Relaxed structures from a DFT study of these cases:
- a Si dangling bond (backed by three N) with Al in place of the Si near the interface of SiO2 on Si3N4
- a Si dangling bond (backed by three N) near the interface of SiO2 on Si3N4

They can include metastable forms and reference structures, such as a clean host or a free molecule. Learned potentials proposed many of the starting structures, and made any amorphous part.

A periodic cell (AlH10N81O75Si96, charge -1, net moment 1 μB), relaxed in r2SCAN:
263
Lattice="11.3 0 0 0 11.3 0 0.0291 0.0511 25.4063" pbc="T T T"
O 6.309 10.148 0.123
Si 6.876 8.627 0.233
N 1.801 6.477 0.329
Si 3.22 9.735 0.296
O 10.509 10.594 0.312
O 9.006 5.906 0.355
N 10.723 7.868 0.412
Si 9.638 2.257 0.674
O 4.996 5.931 0.779
N 4.192 8.371 0.805
O 11.091 2.952 0.922
N 1.678 9.274 0.859
Si 1.158 2.017 1.044
Si 6.129 4.809 1.073
N 3.784 11.152 1.071
N 8.31 3.106 1.271
Si 3.484 3.833 1.306
Si 5.516 10.92 1.268
Si 10.017 6.62 1.401
N 6.273 1.05 1.595
O 2.568 2.536 1.644
N 5.094 3.52 1.706
N 9.266 0.873 1.81
N 6.637 7.97 1.818
Si 10.626 11.131 1.877
N 11.213 5.509 1.984
Si 1.534 6.136 1.952
Si 7.781 1.605 2.059
N 0.684 0.884 2.203
N 2.721 4.962 2.318
N 7.118 5.29 2.416
Si 5.04 8.421 2.368
Si 1.314 9.194 2.563
Si 5.524 2.165 2.71
Si 8.047 3.901 2.788
N 10.989 9.77 2.838
N 5.217 10.063 2.784
Si 7.406 6.932 2.947
N 9.162 7.112 2.888
H 10.276 9.056 2.949
Si 3.765 11.026 2.873
N 1.488 7.545 3.06
N 7.082 2.557 3.392
Si 10.992 4.617 3.442
H 3.628 6.902 3.471
N 2.395 10.185 3.492
N 4.316 1.271 3.615
N 0.891 3.425 3.724
N 9.502 3.846 3.717
N 4.419 7.491 3.681
Si 0.718 1.694 3.825
Si 2.397 4.243 3.839
H 9.734 1.864 4.093
N 10.474 1.27 4.433
Si 9.672 6.719 4.532
N 11.177 5.996 4.623
N 6.84 7.379 4.571
N 2.436 5.67 4.715
Si 1.36 6.921 4.719
N 1.974 1.139 4.888
N 3.451 3.524 4.974
Si 3.538 1.862 5.1
N 8.454 5.55 5.104
Si 1.91 10.711 5.09
H 7.41 2.459 5.198
Si 5.258 7.209 5.158
Si 9.041 4.011 5.445
N 0.345 10.401 5.65
Si 10.297 0.297 5.773
N 9.281 7.776 5.838
N 8.072 2.7 5.943
Si 7.802 6.843 5.918
Si 3.324 4.987 5.954
N 4.887 5.66 6.011
N 1.87 7.699 6.197
N 3.098 10.137 6.215
N 8.932 10.673 6.263
H 10.873 4.976 6.36
H 5.574 10.677 6.381
N 5.086 8.275 6.547
N 10.199 4.268 6.628
N 4.197 1.53 6.667
Si 3.373 8.517 6.791
Si 9.317 9.077 6.897
Si 4.309 11.125 6.953
N 10.762 0.843 7.295
N 2.294 5.161 7.354
Si 5.809 5.263 7.432
N 7.021 6.546 7.391
Si 0.382 10.626 7.366
Si 7.487 2.475 7.542
N 6.083 3.535 7.638
Si 1.836 6.787 7.738
N 7.713 9.154 7.738
Si 8.001 10.889 7.748
N 6.812 0.859 7.906
Si 6.349 8.13 7.863
N 10.783 9.276 7.925
N 1.656 0.197 8.133
Si 4.695 2.542 8.083
Si 10.279 3.776 8.232
N 0.613 3.141 8.253
N 3.19 7.673 8.306
Si 0.552 1.48 8.404
N 8.947 2.694 8.483
Si 1.975 4.058 8.624
N 4.243 10.837 8.676
N 4.92 5.538 8.847
N 3.288 3.082 8.867
N 0.597 6.944 8.919
Si 5.683 0.359 9.235
N 8.893 11.164 9.187
Si 0.244 8.596 9.304
Si 4.31 7.012 9.444
Si 2.615 10.95 9.431
N 5.63 8.144 9.464
Si 9.414 1.465 9.595
N 10.254 4.824 9.566
H 5.291 4.98 9.609
N 5.117 1.852 9.703
H 9.347 5.067 9.949
N 1.74 9.534 9.859
N 11.101 1.265 9.962
N 1.728 4.823 10.146
Si 0.253 5.738 10.215
N 6.486 10.635 10.297
Si 3.583 2.296 10.411
N 2.431 0.992 10.655
Si 8.071 11.165 10.684
N 10.903 8.707 10.852
Si 5.884 9.128 10.857
N 8.441 1.575 10.983
N 3.868 6.5 11.031
Si 0.659 0.854 11.368
Si 2.925 5.028 11.351
Si 1.139 9.201 11.446
N 3.685 3.482 11.702
Al 9.789 7.496 11.716
N 11.191 6.199 11.819
O 7.056 8.726 11.943
N 4.478 9.173 11.912
N 8.715 10.761 12.243
Si 3.742 7.645 12.318
N 0.954 10.68 12.266
N 2.027 8.023 12.404
Si 9.083 1.17 12.497
N 10.786 1.599 12.592
O 2.265 5.433 12.79
O 5.619 4.756 12.948
Si 1.122 6.607 12.9
Si 7.485 9.903 13.035
N 6.111 11.045 13.043
Si 4.542 3.546 13.244
Si 4.618 10.247 13.308
N 9.531 8.21 13.391
O 3.272 11.141 13.508
O 5.42 2.243 13.562
H 10.154 8.992 13.568
O 8.048 1.633 13.692
N 4.644 7.065 13.763
Si 1.709 10.747 13.783
Si 5.997 5.979 13.945
Si 6.508 1.14 13.952
O 7.428 6.782 14.02
Si 0.126 1.889 14.121
O 1.205 3.084 14.172
O 0.825 6.876 14.499
O 0.929 0.57 14.621
O 3.615 3.735 14.616
Si 8.409 7.988 14.605
O 1.532 9.438 14.687
N 7.543 9.481 14.713
N 4.817 9.563 14.91
O 10.276 2.197 15.2
Si 4.499 7.931 15.251
Si 2.251 3.298 15.402
O 6.136 5.152 15.356
Si 1.518 8.013 15.432
O 6.346 0.565 15.483
Si 6.248 10.22 15.641
O 3.033 7.624 15.845
O 9.08 7.834 16.077
O 2.421 1.885 16.246
O 1.518 4.369 16.44
O 5.608 7.416 16.356
Si 6.304 5.984 16.727
Si 10.243 1.998 16.793
O 10.474 5.79 16.832
O 0.8 8.233 16.865
O 8.745 1.56 17.147
O 0.076 0.958 17.269
Si 9.279 6.786 17.273
O 6.125 9.98 17.257
Si 1.684 0.898 17.359
Si 0.204 4.673 17.385
O 7.803 6.085 17.356
O 1.964 10.576 17.479
O 10.586 3.363 17.558
O 5.448 5.162 17.79
Si 1.208 9.246 18.071
O 4.679 2.798 18.365
Si 7.97 1.797 18.533
O 7.273 3.261 18.585
Si 5.824 10.783 18.628
O 6.83 0.714 18.722
O 2.25 1.577 18.729
Si 5.795 3.917 18.739
O 9.668 7.463 18.719
O 11.084 9.688 18.723
O 4.368 0.169 18.783
O 0.602 5.117 18.88
Si 3.816 1.655 19.125
O 2.088 8.398 19.176
Si 9.984 8.83 19.548
O 9.056 1.503 19.69
O 8.568 9.575 19.772
O 6.034 9.848 19.946
O 5.73 4.596 20.203
O 3.835 6.561 20.199
Si 0.734 4.983 20.48
Si 2.503 7.474 20.46
O 3.922 2.129 20.667
O 1.831 3.816 20.715
O 1.313 6.446 20.926
Si 7.378 9.846 20.852
Si 4.832 5.613 21.081
O 10.62 8.75 21.054
Si 8.976 0.997 21.223
O 10.648 4.555 21.27
Si 3.126 3.255 21.504
O 7.678 11.329 21.492
O 10.253 0.077 21.592
O 2.884 8.462 21.702
O 8.956 2.415 22.015
O 3.971 4.56 21.976
O 5.792 6.539 21.97
O 7.28 8.714 22.011
Si 10.848 9.971 22.125
Si 10.039 3.556 22.439
O 1.127 10.277 22.362
O 2.656 2.461 22.806
Si 6.814 7.405 22.868
Si 2.193 9.209 22.948
O 11.28 2.679 22.97
O 8.096 6.487 23.266
O 10.132 9.477 23.485
Si 1.396 2.933 23.667
O 9.334 4.329 23.682
O 1.439 4.616 23.74
O 1.276 8.148 23.773
O 3.675 6.552 23.988
O 3.23 9.824 24.047
Si 8.334 5.365 24.427
N 6.113 7.788 24.384
Si 2.538 5.506 24.562
H 9.546 1.822 24.708
O 1.489 1.866 24.887
O 6.918 4.772 25.004
Si 4.701 7.173 25.122
Si 9.966 9.274 25.075
O 3.36 4.241 25.162
O 8.447 8.887 25.334
Si 1.078 7.994 25.367

A periodic cell (AlH10N81O75Si96), relaxed in r2SCAN:
263
Lattice="11.3 0 0 0 11.3 0 0.0291 0.0511 25.4063" pbc="T T T"
O 6.303 10.151 0.131
Si 6.872 8.631 0.233
N 1.795 6.476 0.334
Si 3.216 9.737 0.304
O 10.509 10.594 0.321
O 9.002 5.903 0.361
N 10.719 7.871 0.418
Si 9.633 2.258 0.683
O 4.995 5.931 0.783
N 4.188 8.371 0.807
O 11.086 2.951 0.932
N 1.675 9.273 0.87
Si 1.156 2.018 1.05
Si 6.127 4.808 1.076
N 3.779 11.154 1.084
N 8.305 3.104 1.286
Si 3.481 3.834 1.315
Si 5.513 10.92 1.277
Si 10.014 6.62 1.401
N 6.271 1.048 1.613
O 2.562 2.541 1.659
N 5.091 3.52 1.717
N 9.265 0.873 1.824
N 6.632 7.972 1.819
Si 10.624 11.13 1.883
N 11.208 5.509 1.993
Si 1.53 6.136 1.956
Si 7.779 1.603 2.074
N 0.682 0.885 2.213
N 2.721 4.967 2.329
N 7.114 5.29 2.423
Si 5.034 8.42 2.366
Si 1.307 9.193 2.57
Si 5.521 2.166 2.72
Si 8.042 3.901 2.799
N 5.21 10.059 2.795
Si 7.4 6.932 2.942
N 9.156 7.115 2.89
H 10.272 9.056 2.944
N 10.985 9.773 2.853
Si 3.761 11.023 2.88
N 1.479 7.543 3.071
N 7.078 2.555 3.411
Si 10.987 4.614 3.447
H 3.627 6.887 3.458
N 2.388 10.183 3.506
N 4.31 1.27 3.628
N 0.888 3.426 3.735
N 9.499 3.842 3.733
N 4.408 7.486 3.678
Si 0.716 1.697 3.825
Si 2.393 4.246 3.844
H 9.732 1.869 4.085
N 10.47 1.284 4.443
Si 9.665 6.718 4.525
N 11.166 5.992 4.635
N 6.831 7.38 4.573
N 2.424 5.669 4.731
Si 1.347 6.918 4.724
N 1.964 1.14 4.902
N 3.443 3.524 4.986
Si 3.529 1.863 5.101
N 8.445 5.549 5.102
Si 5.247 7.204 5.148
Si 1.9 10.712 5.092
H 7.422 2.457 5.2
Si 9.04 4.017 5.457
N 0.333 10.412 5.668
Si 10.288 0.308 5.772
N 9.273 7.775 5.84
Si 7.792 6.838 5.912
N 8.072 2.704 5.959
Si 3.309 4.983 5.964
N 4.873 5.662 6.015
N 1.851 7.693 6.214
N 3.075 10.135 6.237
N 8.924 10.678 6.263
H 10.84 5.012 6.392
H 5.566 10.679 6.38
N 5.072 8.276 6.542
N 4.178 1.529 6.68
N 10.168 4.305 6.668
Si 3.356 8.506 6.793
Si 9.306 9.078 6.886
Si 4.296 11.124 6.945
N 10.736 0.851 7.31
N 2.286 5.15 7.374
Si 5.798 5.26 7.425
N 7.012 6.544 7.389
Si 0.369 10.64 7.375
Si 7.468 2.486 7.545
N 6.057 3.527 7.644
N 7.703 9.156 7.74
Si 7.982 10.887 7.728
Si 1.825 6.776 7.754
Si 6.336 8.125 7.837
N 6.805 0.861 7.919
N 10.764 9.292 7.941
Si 4.66 2.542 8.093
N 1.634 0.214 8.161
N 0.575 3.164 8.291
Si 10.247 3.823 8.274
N 3.189 7.657 8.309
Si 0.531 1.504 8.4
N 8.919 2.72 8.515
Si 1.952 4.068 8.657
N 4.238 10.841 8.675
N 4.915 5.521 8.846
N 3.242 3.049 8.895
N 0.59 6.943 8.948
Si 5.664 0.369 9.227
N 8.88 11.166 9.186
Si 0.232 8.581 9.284
Si 4.309 6.995 9.437
N 5.634 8.13 9.449
Si 2.625 10.952 9.421
Si 9.405 1.471 9.577
N 10.22 4.867 9.613
H 5.288 4.962 9.606
N 5.097 1.849 9.723
N 1.811 9.509 9.837
N 11.08 1.261 9.972
H 9.338 4.957 10.097
N 1.716 4.834 10.171
Si 0.22 5.764 10.315
N 6.463 10.638 10.301
Si 3.566 2.292 10.442
Si 8.027 11.19 10.64
N 2.409 0.953 10.716
N 10.96 8.734 10.846
Si 5.884 9.106 10.828
N 8.422 1.56 10.992
N 3.895 6.481 11.029
Si 0.656 0.848 11.354
Si 2.923 5.028 11.364
Si 1.278 9.117 11.396
N 3.685 3.477 11.722
N 11.232 6.177 11.892
O 7.091 8.734 11.905
N 4.51 9.136 11.905
Al 10.171 9.468 12.249
N 8.759 10.714 12.226
Si 3.792 7.594 12.334
N 0.749 10.562 12.292
N 2.091 8.017 12.44
Si 9.095 1.234 12.494
N 10.79 1.593 12.594
O 2.363 5.457 12.836
Si 1.141 6.573 12.924
O 5.647 4.752 12.968
H 9.915 7.361 12.967
Si 7.394 9.902 13.028
N 6.091 11.062 13.009
Si 4.543 3.564 13.26
Si 4.598 10.219 13.284
N 9.649 8.244 13.433
O 3.193 11.041 13.405
O 5.417 2.245 13.559
O 8.047 1.594 13.683
N 4.701 7.062 13.774
Si 1.652 10.683 13.796
Si 6.49 1.144 13.955
Si 6.054 5.977 13.96
O 7.482 6.795 14.01
Si 0.139 1.905 14.132
O 1.222 3.086 14.174
O 0.869 6.84 14.531
O 0.925 0.562 14.585
O 3.633 3.729 14.641
Si 8.464 8.007 14.6
O 1.48 9.414 14.726
N 7.562 9.49 14.677
N 4.831 9.572 14.89
O 10.274 2.19 15.191
Si 4.525 7.93 15.253
Si 2.262 3.297 15.42
O 6.2 5.158 15.367
O 6.351 0.555 15.47
Si 1.523 7.981 15.47
Si 6.257 10.214 15.647
O 3.061 7.643 15.844
O 9.08 7.838 16.086
O 2.415 1.866 16.235
O 5.644 7.428 16.348
O 1.527 4.365 16.45
Si 6.331 5.991 16.745
Si 10.244 1.998 16.794
O 10.482 5.794 16.83
O 0.825 8.199 16.906
O 8.743 1.567 17.137
O 0.078 0.952 17.249
Si 9.295 6.792 17.29
O 6.13 9.978 17.25
Si 1.686 0.89 17.368
Si 0.209 4.677 17.395
O 7.819 6.096 17.386
O 10.592 3.364 17.546
O 1.965 10.568 17.477
O 5.449 5.169 17.783
Si 1.219 9.241 18.097
O 4.673 2.804 18.358
Si 7.969 1.803 18.53
O 7.267 3.264 18.572
Si 5.826 10.785 18.631
O 6.833 0.714 18.699
O 2.251 1.578 18.727
Si 5.79 3.922 18.737
O 9.69 7.469 18.725
O 11.092 9.694 18.729
O 4.37 0.173 18.77
O 0.6 5.116 18.888
Si 3.818 1.659 19.126
O 2.106 8.411 19.201
Si 9.993 8.837 19.56
O 9.056 1.506 19.683
O 8.57 9.572 19.771
O 6.039 9.848 19.941
O 5.73 4.597 20.199
O 3.839 6.56 20.21
Si 0.739 4.984 20.491
Si 2.512 7.475 20.481
O 3.926 2.128 20.666
O 1.84 3.819 20.715
O 1.316 6.45 20.931
Si 7.382 9.846 20.855
Si 4.836 5.61 21.09
O 10.626 8.756 21.063
Si 8.978 1.001 21.221
O 10.653 4.556 21.277
Si 3.13 3.252 21.509
O 7.679 11.333 21.483
O 10.255 0.081 21.585
O 2.892 8.462 21.721
O 8.957 2.42 22.009
O 3.98 4.553 21.983
O 5.8 6.535 21.975
O 7.28 8.716 22.012
Si 10.852 9.981 22.133
Si 10.04 3.557 22.444
O 1.131 10.284 22.367
O 2.654 2.455 22.807
Si 6.816 7.406 22.872
O 11.278 2.676 22.978
Si 2.194 9.216 22.959
O 8.099 6.491 23.274
O 10.131 9.49 23.49
Si 1.396 2.93 23.67
O 9.332 4.327 23.687
O 1.441 4.614 23.741
O 1.273 8.156 23.781
O 3.672 6.551 23.993
O 3.227 9.834 24.058
Si 8.333 5.364 24.43
N 6.11 7.79 24.386
Si 2.535 5.505 24.566
H 9.537 1.821 24.718
O 1.491 1.869 24.895
O 6.918 4.769 25.009
Si 4.7 7.172 25.124
Si 9.963 9.278 25.079
O 3.356 4.241 25.172
O 8.444 8.891 25.339
Si 1.075 7.996 25.373

A periodic cell (AlH10N81O75Si96, charge +1, net moment 1 μB), relaxed in r2SCAN:
263
Lattice="11.3 0 0 0 11.3 0 0.0291 0.0511 25.4063" pbc="T T T"
O 6.302 10.145 0.134
Si 6.873 8.625 0.234
N 1.794 6.47 0.327
Si 3.215 9.733 0.303
O 10.509 10.589 0.326
O 8.998 5.898 0.368
N 10.72 7.867 0.421
Si 9.633 2.251 0.683
O 4.99 5.927 0.79
N 4.187 8.366 0.807
O 11.085 2.944 0.941
N 1.675 9.268 0.87
Si 1.155 2.012 1.052
Si 6.124 4.804 1.078
N 3.776 11.148 1.09
N 8.302 3.095 1.285
Si 3.482 3.826 1.31
Si 5.511 10.913 1.279
Si 10.014 6.616 1.399
N 6.268 1.039 1.619
O 2.56 2.535 1.666
N 5.09 3.514 1.722
N 9.266 0.868 1.832
N 6.633 7.966 1.823
Si 1.53 6.128 1.946
Si 10.623 11.123 1.884
N 11.208 5.504 1.993
Si 7.777 1.594 2.073
N 0.682 0.879 2.219
N 2.721 4.961 2.324
N 7.112 5.284 2.429
Si 5.033 8.413 2.362
Si 1.305 9.187 2.566
Si 5.52 2.159 2.723
Si 8.038 3.893 2.793
N 5.208 10.05 2.8
Si 7.403 6.927 2.94
N 9.159 7.108 2.896
H 10.273 9.046 2.933
N 10.984 9.767 2.861
Si 3.759 11.012 2.881
N 1.482 7.537 3.063
N 7.078 2.549 3.415
Si 10.986 4.608 3.441
H 3.644 6.861 3.453
N 2.385 10.174 3.513
N 4.308 1.259 3.634
N 0.886 3.421 3.739
N 9.498 3.837 3.729
N 4.41 7.478 3.679
Si 0.713 1.692 3.823
Si 2.392 4.236 3.834
H 9.721 1.835 4.062
N 10.469 1.283 4.451
Si 9.669 6.712 4.528
N 11.171 5.987 4.64
N 6.839 7.375 4.58
N 2.426 5.659 4.726
Si 1.354 6.91 4.704
N 1.956 1.135 4.913
N 3.447 3.515 4.979
Si 3.525 1.853 5.097
N 8.453 5.542 5.115
Si 5.253 7.2 5.142
Si 1.894 10.707 5.091
H 7.418 2.448 5.196
Si 9.039 4.003 5.445
N 0.328 10.401 5.684
Si 10.283 0.303 5.772
Si 3.321 4.971 5.945
Si 7.796 6.828 5.918
N 9.28 7.766 5.856
N 8.064 2.697 5.96
N 4.877 5.659 6.018
N 1.87 7.691 6.196
N 3.071 10.138 6.247
N 8.923 10.672 6.276
H 10.861 4.974 6.362
H 5.564 10.673 6.405
N 5.078 8.271 6.544
N 4.171 1.528 6.69
N 10.18 4.278 6.651
Si 3.367 8.512 6.782
Si 9.299 9.071 6.893
Si 4.29 11.126 6.953
N 10.728 0.853 7.314
N 2.295 5.142 7.366
Si 5.796 5.258 7.426
N 7.014 6.537 7.399
Si 0.362 10.646 7.381
Si 7.46 2.485 7.542
N 6.051 3.525 7.655
Si 1.852 6.773 7.708
Si 7.98 10.883 7.736
Si 6.337 8.118 7.836
N 7.705 9.152 7.758
N 6.804 0.86 7.932
N 10.759 9.306 7.984
Si 4.657 2.54 8.095
N 1.625 0.217 8.171
N 0.567 3.165 8.306
Si 10.24 3.815 8.255
N 3.186 7.666 8.312
Si 0.52 1.504 8.4
N 8.911 2.726 8.522
Si 1.953 4.059 8.639
N 4.229 10.84 8.691
N 4.907 5.516 8.85
N 3.237 3.045 8.905
N 0.603 6.955 8.895
Si 5.662 0.37 9.235
N 8.882 11.166 9.194
Si 0.267 8.582 9.283
Si 4.307 6.991 9.435
Si 2.623 10.97 9.422
N 5.634 8.121 9.453
Si 9.396 1.476 9.581
N 10.22 4.884 9.594
H 5.289 4.962 9.609
N 5.091 1.847 9.735
N 1.776 9.523 9.849
N 11.072 1.265 9.976
H 9.318 5.074 10.008
N 1.698 4.841 10.157
Si 0.243 5.797 10.183
N 6.465 10.637 10.303
Si 3.564 2.291 10.45
Si 8.026 11.192 10.645
N 2.401 0.951 10.73
Si 5.9 9.103 10.821
N 11.025 8.568 10.919
N 8.417 1.56 10.999
N 3.876 6.473 11.036
Si 0.646 0.862 11.356
Si 2.906 5.02 11.354
Si 1.331 9.114 11.423
N 3.667 3.482 11.728
N 11.253 6.348 11.784
O 7.101 8.73 11.903
N 4.524 9.133 11.896
N 8.773 10.705 12.225
Si 3.847 7.592 12.336
Al 10.193 9.466 12.273
N 0.726 10.542 12.287
Si 9.092 1.232 12.5
N 2.143 8.032 12.466
N 10.79 1.594 12.598
O 2.233 5.416 12.796
Si 1.178 6.649 12.937
O 5.65 4.74 12.968
H 9.83 7.354 12.981
Si 7.398 9.897 13.032
N 6.093 11.057 13.006
Si 4.54 3.559 13.267
Si 4.602 10.214 13.283
N 9.633 8.245 13.443
O 3.181 11.016 13.383
O 5.402 2.232 13.554
O 8.04 1.586 13.685
N 4.706 7.04 13.772
Si 1.645 10.682 13.801
Si 6.483 1.138 13.959
Si 6.067 5.958 13.968
O 7.486 6.793 14.009
Si 0.133 1.911 14.141
O 1.21 3.096 14.18
O 0.831 6.869 14.514
O 0.928 0.568 14.574
O 3.618 3.744 14.632
Si 8.449 8.01 14.625
O 1.451 9.413 14.723
N 7.552 9.491 14.683
N 4.825 9.559 14.882
O 10.26 2.183 15.189
Si 4.52 7.917 15.254
Si 2.253 3.303 15.431
O 6.213 5.145 15.37
O 6.333 0.55 15.469
Si 1.506 7.992 15.487
Si 6.244 10.212 15.659
O 3.044 7.625 15.812
O 9.078 7.838 16.097
O 2.406 1.868 16.233
O 5.634 7.41 16.342
O 1.523 4.378 16.45
Si 10.234 1.995 16.799
O 10.48 5.796 16.83
Si 6.329 5.977 16.755
O 0.819 8.199 16.918
O 8.734 1.566 17.137
O 0.073 0.948 17.237
Si 9.294 6.789 17.306
O 6.107 9.967 17.254
Si 1.68 0.889 17.375
Si 0.205 4.679 17.407
O 7.815 6.096 17.389
O 10.593 3.362 17.539
O 1.958 10.565 17.474
O 5.439 5.154 17.779
Si 1.214 9.245 18.116
O 4.663 2.795 18.357
Si 7.96 1.796 18.534
O 7.258 3.257 18.572
Si 5.814 10.778 18.642
O 6.824 0.704 18.687
O 2.243 1.578 18.729
Si 5.779 3.911 18.744
O 9.691 7.467 18.733
O 11.084 9.695 18.734
O 4.358 0.166 18.775
O 0.592 5.116 18.896
Si 3.811 1.653 19.134
O 2.104 8.408 19.204
Si 9.987 8.838 19.572
O 9.047 1.497 19.683
O 8.562 9.567 19.774
O 6.032 9.841 19.946
O 5.721 4.594 20.198
O 3.837 6.558 20.214
Si 0.737 4.982 20.503
Si 2.512 7.473 20.489
O 3.923 2.125 20.67
O 1.84 3.817 20.715
O 1.314 6.449 20.937
Si 7.377 9.842 20.862
Si 4.833 5.606 21.096
O 10.626 8.756 21.069
Si 8.971 0.999 21.225
O 10.651 4.553 21.285
Si 3.127 3.249 21.515
O 7.671 11.331 21.483
O 10.248 0.078 21.588
O 2.892 8.465 21.722
O 8.951 2.419 22.007
O 3.977 4.549 21.989
O 5.8 6.53 21.977
O 7.279 8.711 22.017
Si 10.85 9.982 22.139
Si 10.036 3.552 22.449
O 1.129 10.287 22.369
O 2.649 2.446 22.807
Si 6.816 7.399 22.875
O 11.272 2.667 22.982
Si 2.193 9.22 22.959
O 8.099 6.485 23.277
O 10.129 9.488 23.494
Si 1.392 2.922 23.671
O 9.33 4.319 23.696
O 1.438 4.606 23.74
O 1.272 8.157 23.779
O 3.673 6.544 23.991
O 3.227 9.834 24.06
Si 8.331 5.358 24.433
N 6.111 7.783 24.389
Si 2.536 5.496 24.56
H 9.541 1.808 24.721
O 1.489 1.862 24.898
O 6.915 4.766 25.015
Si 4.699 7.166 25.123
Si 9.961 9.273 25.081
O 3.356 4.233 25.169
O 8.444 8.885 25.347
Si 1.075 7.991 25.369
